Relaxed surfaces of Sc6Zr2Hf (Amm2)

Miller indices refer to the conventional cell with roughly a = 5.0 Å, b = 9.8 Å, c = 16.8 Å. A slab's termination, or an adsorbate's site, needn't be the most stable one. Unless it was free, the lattice is the bulk crystal's, which may come from another functional.

A (001) slab (4 Hf, 24 Sc and 8 Zr atoms), relaxed in PBEsol with the first 12 atoms held:
36
Lattice="5.0675 0 0 0 9.6693 0 0 0 29.9796" pbc="T T F"
Sc 0 0 13.055
Sc 0 3.242 13.077
Sc 0 6.427 13.077
Sc 2.534 1.597 14.006
Sc 2.534 4.835 14.045
Sc 2.534 8.072 14.006
Sc 0 1.667 15.934
Sc 0 8.002 15.934
Zr 0 4.835 15.979
Sc 2.534 0 16.908
Sc 2.534 3.227 16.916
Sc 2.534 6.443 16.916
Sc 0 3.093 7.529
Sc 0 6.577 7.529
Zr 0 0 7.675
Sc 2.534 1.6 8.581
Sc 2.534 4.835 8.559
Sc 2.534 8.069 8.581
Zr 0 1.607 10.274
Sc 0 4.835 10.273
Zr 0 8.062 10.274
Hf 2.534 3.22 11.221
Hf 2.534 6.449 11.221
Zr 2.534 0 11.262
Zr 0 3.23 18.705
Zr 0 6.439 18.705
Sc 0 0 18.757
Hf 2.534 1.636 19.693
Zr 2.534 4.835 19.726
Hf 2.534 8.033 19.693
Sc 0 1.622 21.365
Sc 0 4.835 21.375
Sc 0 8.047 21.365
Sc 2.534 0 22.346
Sc 2.534 3.221 22.401
Sc 2.534 6.448 22.401

A (100) slab (6 Hf, 36 Sc and 12 Zr atoms), relaxed in PBEsol with the first 18 atoms held:
54
Lattice="9.6693 0 0 -4.8347 8.4344 0 0 0 27.6687" pbc="T T F"
Sc 4.835 0.942 12.567
Sc 1.597 0.98 12.567
Sc 8.072 0.98 12.567
Zr 0 3.769 12.567
Hf 3.2 3.785 12.567
Hf 6.469 3.785 12.567
Sc -1.608 6.506 12.567
Sc 1.608 6.506 12.567
Sc 4.835 6.513 12.567
Sc 0 1.932 15.101
Sc 3.242 1.91 15.101
Sc 6.427 1.91 15.101
Sc 4.835 4.64 15.101
Zr -1.6 4.681 15.101
Zr 1.6 4.681 15.101
Zr 0 7.442 15.101
Sc -3.168 7.487 15.101
Sc 3.168 7.487 15.101
Sc 4.835 6.414 7.449
Sc 1.606 1.066 7.517
Sc 8.063 1.066 7.517
Sc -1.613 6.455 7.49
Sc 1.613 6.455 7.49
Sc 4.835 1.028 7.577
Zr 0 3.753 7.625
Hf 3.245 3.765 7.669
Hf 6.425 3.765 7.669
Sc -3.173 7.49 9.946
Zr 0 7.455 9.894
Sc 3.173 7.49 9.946
Sc 0 1.928 10.01
Sc 3.243 1.911 10.02
Sc 6.427 1.911 10.02
Zr -1.613 4.692 9.976
Zr 1.613 4.692 9.976
Sc 4.835 4.667 10.032
Sc -1.621 6.523 17.638
Sc 1.621 6.523 17.638
Sc 4.835 0.916 17.67
Sc 1.601 0.961 17.69
Sc 8.068 0.961 17.69
Zr 0 3.76 17.701
Hf 3.219 3.771 17.716
Hf 6.45 3.771 17.716
Sc 4.835 6.503 17.695
Zr 0 7.367 20.009
Sc 3.235 1.894 20.119
Sc 6.434 1.894 20.119
Sc 0 1.952 20.134
Sc 4.835 4.649 20.136
Zr -1.578 4.719 20.05
Zr 1.578 4.719 20.05
Sc -3.121 7.455 20.168
Sc 3.121 7.455 20.168

A (011) slab (4 Hf, 24 Sc and 8 Zr atoms), relaxed in PBEsol with the first 12 atoms held:
36
Lattice="5.0675 0 0 0 9.7218 0 0 0 29.9691" pbc="T T F"
Sc 2.534 1.667 13.118
Hf 2.534 4.846 13.057
Sc 2.534 8.077 13.061
Sc 0 3.292 14.05
Sc 0 6.453 14.026
Sc 0 9.715 14.08
Sc 2.534 0.069 15.921
Hf 2.534 3.221 15.893
Sc 2.534 6.501 15.889
Zr 0 1.648 16.835
Sc 0 4.869 16.789
Zr 0 8.178 16.851
Sc 2.534 1.628 7.541
Sc 2.534 4.968 7.475
Hf 2.534 7.994 7.652
Sc 0 9.69 8.482
Zr 0 3.283 8.568
Zr 0 6.473 8.581
Sc 2.534 3.291 10.244
Zr 2.534 6.435 10.25
Sc 2.534 9.689 10.234
Sc 0 1.667 11.166
Zr 0 4.861 11.24
Sc 0 8.073 11.211
Zr 2.534 1.623 18.655
Sc 2.534 4.853 18.701
Sc 2.534 8.166 18.693
Zr 0 0.058 19.688
Sc 0 3.222 19.677
Sc 0 6.554 19.66
Hf 2.534 0.047 21.269
Sc 2.534 3.255 21.375
Sc 2.534 6.533 21.398
Sc 0 1.567 22.404
Sc 0 4.896 22.378
Sc 0 8.234 22.374

A (133) slab (10 Hf, 60 Sc and 20 Zr atoms), relaxed in PBEsol with the first 18 atoms held:
90
Lattice="9.7218 0 0 -4.8086 17.3635 0 0 0 25.2651" pbc="T T F"
Sc 0.044 1.818 12.404
Zr 3.265 1.796 12.445
Sc -1.539 7.59 12.433
Sc -3.132 13.391 12.409
Zr 0.049 13.381 12.428
Sc 3.262 13.398 12.397
Zr 6.457 1.788 12.458
Sc 1.621 7.578 12.454
Sc 4.92 7.563 12.481
Hf 1.692 4.469 12.843
Sc 8.134 4.471 12.84
Hf 0.067 10.276 12.809
Sc 6.558 10.274 12.813
Zr -1.538 16.051 12.833
Sc 4.969 16.05 12.834
Sc 4.844 4.456 12.868
Sc 3.246 10.247 12.863
Sc 1.635 16.034 12.863
Sc 6.569 4.541 7.54
Sc 4.945 10.339 7.542
Sc 3.257 4.524 7.578
Sc -3.169 16.022 7.63
Sc 3.33 16.12 7.635
Zr 0.04 4.449 7.701
Zr -1.51 10.229 7.707
Zr 1.603 10.296 7.727
Sc 0.092 16.077 7.663
Sc 3.168 1.364 8.032
Sc 6.599 1.392 8.009
Sc 1.542 7.116 7.96
Sc 4.986 7.154 8.007
Sc 0.008 12.903 7.996
Sc 3.31 12.918 8.043
Zr -1.497 7.043 8.068
Hf 0.062 1.314 8.182
Hf -3.08 12.851 8.172
Sc 3.251 8.944 9.878
Sc 6.586 8.958 9.937
Zr 1.663 14.729 9.947
Sc 4.945 14.757 9.929
Sc 4.902 3.121 9.966
Sc 1.621 3.167 10.011
Sc 8.178 3.19 9.984
Zr 0.055 8.949 9.983
Zr -1.55 14.727 9.975
Hf 1.705 0.037 10.38
Sc 4.856 0.03 10.4
Sc 8.106 0.048 10.415
Hf 0.072 5.84 10.376
Sc 3.243 5.82 10.375
Sc 6.537 5.832 10.351
Zr -1.498 11.612 10.381
Sc 1.651 11.616 10.424
Sc 4.951 11.605 10.376
Sc 1.621 11.994 14.842
Zr 4.861 0.429 14.886
Sc 1.668 0.47 14.887
Sc 8.078 0.463 14.887
Zr 3.232 6.235 14.875
Sc 0.044 6.258 14.876
Zr 6.473 6.252 14.949
Sc -1.53 12.025 14.891
Sc 4.916 12.028 14.907
Zr 3.295 3.098 15.282
Sc 6.47 3.107 15.299
Sc -1.579 8.935 15.34
Hf 1.7 8.896 15.297
Sc 4.865 8.902 15.306
Sc -3.154 14.71 15.312
Hf 0.101 14.662 15.291
Sc 3.246 14.662 15.347
Sc 0.053 3.149 15.361
Zr 4.842 5.013 17.146
Sc 8.032 4.943 17.218
Zr 3.293 10.776 17.186
Zr 6.444 10.765 17.176
Sc -1.481 16.499 17.241
Sc 4.917 16.473 17.245
Sc 1.78 4.937 17.28
Sc 0.11 10.706 17.281
Sc 1.608 16.495 17.275
Hf 4.859 1.837 17.481
Zr 3.272 7.615 17.542
Hf 1.666 13.303 17.515
Sc 0.11 7.546 17.645
Sc 1.688 1.771 17.661
Sc 8.055 1.774 17.693
Sc 6.474 7.639 17.732
Sc -1.524 13.318 17.662
Sc 4.885 13.29 17.762

A (106) slab (10 Hf, 60 Sc and 20 Zr atoms), relaxed in PBEsol with the first 18 atoms held:
90
Lattice="9.6693 0 0 -4.8347 17.3855 0 0 0 25.3294" pbc="T T F"
Sc 3.237 11.214 12.417
Sc 6.432 11.214 12.417
Hf -1.634 17.006 12.423
Hf 1.634 17.006 12.423
Zr 4.835 16.999 12.437
Sc 1.608 5.372 12.502
Sc 4.835 5.375 12.496
Sc 8.061 5.372 12.502
Sc 0 11.195 12.451
Sc -1.592 13.881 12.834
Sc 1.592 13.881 12.834
Sc 4.835 13.892 12.814
Zr 1.6 2.271 12.868
Sc 4.835 2.251 12.905
Zr 8.069 2.271 12.868
Zr 0 8.042 12.913
Sc 3.168 8.063 12.874
Sc 6.502 8.063 12.874
Sc 3.231 2.363 7.612
Sc 6.438 2.363 7.612
Zr 4.835 8.177 7.565
Sc 0 2.206 7.653
Hf -1.589 8.169 7.702
Hf 1.589 8.169 7.702
Sc -3.22 13.811 7.653
Sc 3.22 13.811 7.653
Sc 0 13.917 7.705
Sc 1.575 5.01 8.019
Sc 8.094 5.01 8.019
Sc 4.835 5.053 7.99
Sc 0 10.726 7.993
Sc -1.732 16.574 8.024
Sc 1.732 16.574 8.024
Zr 3.29 10.646 8.112
Zr 6.379 10.646 8.112
Zr 4.835 16.437 8.237
Sc 3.223 6.818 9.932
Sc 6.446 6.818 9.932
Hf -1.609 12.56 9.945
Hf 1.609 12.56 9.945
Sc 4.835 0.923 9.97
Sc 1.613 0.963 10.037
Sc 8.056 0.963 10.037
Sc 0 6.802 10.004
Zr 4.835 12.561 9.961
Zr 0 3.628 10.37
Sc 3.19 3.647 10.379
Sc 6.48 3.647 10.379
Sc 4.835 9.42 10.416
Sc -1.575 9.461 10.421
Sc 1.575 9.461 10.421
Zr -3.193 15.214 10.403
Sc 0 15.206 10.446
Zr 3.193 15.214 10.403
Zr 0 4.05 14.928
Hf 3.204 4.042 14.899
Hf 6.465 4.042 14.899
Sc -1.618 9.834 14.865
Sc 1.618 9.834 14.865
Sc 4.835 9.828 14.935
Sc -3.24 15.641 14.929
Sc 0 15.599 14.889
Sc 3.24 15.641 14.929
Sc 0 0.933 15.309
Sc 3.249 0.888 15.311
Sc 6.42 0.888 15.311
Zr -1.621 6.708 15.325
Zr 1.621 6.708 15.325
Sc 4.835 6.69 15.365
Zr 0 12.427 15.395
Sc -3.173 12.498 15.395
Sc 3.173 12.498 15.395
Sc 1.608 2.74 17.231
Sc 4.835 2.698 17.23
Sc 8.061 2.74 17.231
Zr 0 8.592 17.173
Hf 3.139 8.554 17.164
Hf 6.53 8.554 17.164
Sc 4.835 14.266 17.335
Sc -1.552 14.325 17.356
Sc 1.552 14.325 17.356
Sc 3.209 5.422 17.648
Sc 6.46 5.422 17.648
Zr -1.589 11.087 17.631
Zr 1.589 11.087 17.631
Zr 0 16.919 17.597
Sc 0 5.45 17.659
Sc -3.185 16.958 17.732
Sc 3.185 16.958 17.732
Sc 4.835 11.035 17.785

A (122) slab (8 Hf, 48 Sc and 16 Zr atoms), relaxed in PBEsol with the first 24 atoms held:
72
Lattice="9.7218 0 0 -4.8086 13.1564 0 0 0 27.0294" pbc="T T F"
Sc -1.587 8.829 11.814
Hf 1.692 8.826 11.817
Sc 4.844 8.808 11.839
Sc 4.92 11.934 12.037
Sc -1.539 11.968 11.995
Sc 1.621 11.953 12.013
Sc 8.055 1.343 12.911
Sc 1.645 1.379 12.867
Hf 4.876 1.382 12.864
Sc -1.651 4.525 13.04
Sc 1.676 4.516 13.051
Zr 4.857 4.503 13.067
Sc 6.444 7.029 13.989
Sc 0.056 7.05 13.963
Zr 3.27 7.051 13.962
Sc 0.044 10.207 14.123
Zr -3.265 10.167 14.171
Zr 3.265 10.177 14.159
Sc -1.587 12.732 15.046
Hf 1.692 12.73 15.048
Sc 4.844 12.712 15.071
Sc 3.269 2.716 15.226
Sc 6.429 2.7 15.245
Sc 0.007 2.681 15.268
Sc 1.546 12.179 7.592
Sc 0.018 2.296 7.692
Sc 5.014 12.142 7.655
Zr -1.561 12.067 7.766
Zr 3.307 2.162 7.854
Zr 6.396 2.243 7.857
Sc -1.598 4.864 8.62
Sc 4.809 4.859 8.589
Sc -1.59 8.245 8.733
Hf 1.721 4.751 8.759
Sc 1.644 8.096 8.771
Sc 4.9 8.159 8.8
Sc 8.056 0.584 9.721
Zr 4.86 0.504 9.806
Sc 1.663 0.576 9.784
Sc -3.153 10.639 9.805
Hf 0.064 10.604 9.781
Sc 3.208 10.626 9.756
Sc 0.031 3.139 10.697
Sc 6.449 3.15 10.736
Zr 3.316 3.157 10.707
Sc 0.032 6.34 10.811
Zr 3.254 6.321 10.844
Zr 6.471 6.32 10.824
Sc -1.675 5.189 16.249
Hf 4.898 5.211 16.188
Sc 1.644 5.25 16.206
Sc -1.636 8.41 16.335
Sc 1.676 8.416 16.334
Zr 4.854 8.386 16.329
Sc -3.238 10.979 17.216
Zr 3.299 11.019 17.219
Zr 1.513 0.912 17.277
Sc 4.88 0.92 17.287
Zr 8.076 0.958 17.292
Sc 0.055 10.994 17.302
Hf 6.442 3.395 18.17
Sc 3.261 3.363 18.277
Sc -0.059 3.286 18.392
Sc 0.01 6.656 18.445
Sc 3.326 6.691 18.414
Sc 6.419 6.681 18.435
Hf 4.864 9.392 19.124
Sc -1.66 9.294 19.329
Sc 1.699 9.299 19.315
Zr 4.884 12.567 19.282
Sc 1.756 12.54 19.411
Sc -1.705 12.571 19.361

A (104) slab (8 Hf, 48 Sc and 16 Zr atoms), relaxed in PBEsol with the first 24 atoms held:
72
Lattice="9.6693 0 0 -4.8347 13.1855 0 0 0 27.0463" pbc="T T F"
Sc 3.168 4.789 11.827
Sc 6.502 4.789 11.827
Zr 0 4.761 11.861
Sc 0 7.945 11.995
Sc 3.237 7.97 11.965
Sc 6.432 7.97 11.965
Sc -1.592 10.512 12.872
Sc 1.592 10.512 12.872
Sc 4.835 10.526 12.855
Zr 0 0.464 13.063
Hf 3.2 0.474 13.051
Hf 6.469 0.474 13.051
Zr 1.6 2.994 13.983
Sc 4.835 2.968 14.015
Zr 8.069 2.994 13.983
Sc -1.608 6.109 14.202
Sc 1.608 6.109 14.202
Sc 4.835 6.114 14.196
Sc -3.168 8.684 15.068
Zr 0 8.656 15.102
Sc 3.168 8.684 15.068
Sc 0 11.84 15.237
Sc -3.237 11.865 15.207
Sc 3.237 11.865 15.207
Sc 0 8.241 7.613
Zr 3.298 8.109 7.786
Zr 6.371 8.109 7.786
Sc -3.214 11.293 7.76
Sc 3.214 11.293 7.76
Sc 0 11.446 7.823
Sc 3.1 0.875 8.608
Sc 6.569 0.875 8.608
Sc 3.224 4.214 8.732
Sc 6.445 4.214 8.732
Zr 0 0.674 8.805
Sc 0 3.994 8.81
Hf -1.609 9.666 9.737
Hf 1.609 9.666 9.737
Sc -1.583 6.618 9.761
Sc 1.583 6.618 9.761
Sc 4.835 6.595 9.83
Zr 4.835 9.697 9.808
Zr -3.198 12.297 10.722
Zr 3.198 12.297 10.722
Sc 4.835 2.25 10.838
Sc 0 12.303 10.765
Sc 1.613 2.247 10.908
Sc 8.057 2.247 10.908
Sc 0 1.196 16.182
Sc 3.251 1.156 16.189
Sc 6.419 1.156 16.189
Zr 0 4.333 16.348
Hf 3.202 4.324 16.32
Hf 6.467 4.324 16.32
Sc 4.835 6.897 17.246
Zr -1.621 6.976 17.269
Zr 1.621 6.976 17.269
Sc 4.835 9.997 17.264
Sc -1.582 10.057 17.299
Sc 1.582 10.057 17.299
Zr 0 12.489 18.246
Sc -3.188 12.468 18.343
Sc 3.188 12.468 18.343
Sc 1.605 2.639 18.394
Sc 4.835 2.612 18.388
Sc 8.064 2.639 18.394
Hf 3.243 8.474 19.248
Hf 6.426 8.474 19.248
Sc 0 5.323 19.291
Sc 3.214 5.303 19.269
Sc 6.455 5.303 19.269
Zr 0 8.492 19.32

A (102) slab (6 Hf, 36 Sc and 12 Zr atoms), relaxed in PBEsol with the first 18 atoms held:
54
Lattice="9.6693 0 0 -4.8347 9.8397 0 0 0 26.8245" pbc="T T F"
Sc -1.608 4.272 11.848
Sc 1.608 4.272 11.848
Sc 4.835 4.278 11.844
Sc -1.592 8.867 12.043
Sc 1.592 8.867 12.043
Sc 4.835 8.886 12.031
Hf 3.2 1.94 13.249
Hf 6.469 1.94 13.249
Zr 0 1.926 13.257
Zr 0 6.379 13.537
Sc 3.168 6.418 13.514
Sc 6.502 6.418 13.514
Sc 0 9.342 14.713
Sc -3.237 9.375 14.693
Sc 3.237 9.375 14.693
Zr -1.6 4.013 14.959
Zr 1.6 4.013 14.959
Sc 4.835 3.977 14.981
Sc 4.835 1.618 7.644
Sc 1.599 1.693 7.591
Sc 8.071 1.693 7.591
Sc -1.576 6.148 7.784
Sc 1.576 6.148 7.784
Sc 4.835 6.165 7.753
Zr 4.835 9.171 8.926
Hf -1.591 9.175 8.957
Hf 1.591 9.175 8.957
Zr 0 3.798 9.22
Sc 3.165 3.817 9.219
Sc 6.504 3.817 9.219
Sc 0 6.722 10.33
Sc -3.236 6.779 10.291
Sc 3.236 6.779 10.291
Zr 1.609 1.341 10.571
Sc 4.835 1.345 10.633
Zr 8.06 1.341 10.571
Sc -1.619 6.983 16.158
Sc 1.619 6.983 16.158
Sc 4.835 6.961 16.237
Sc 3.229 1.645 16.489
Sc 6.44 1.645 16.489
Sc 0 1.653 16.508
Zr 0 4.578 17.497
Hf 3.183 4.563 17.487
Hf 6.486 4.563 17.487
Zr 0 8.911 17.886
Sc -3.143 9.019 17.986
Sc 3.143 9.019 17.986
Sc 4.835 2.437 18.987
Sc 1.613 2.532 19.054
Sc 8.056 2.532 19.054
Zr -1.551 6.458 19.129
Zr 1.551 6.458 19.129
Sc 4.835 6.295 19.275
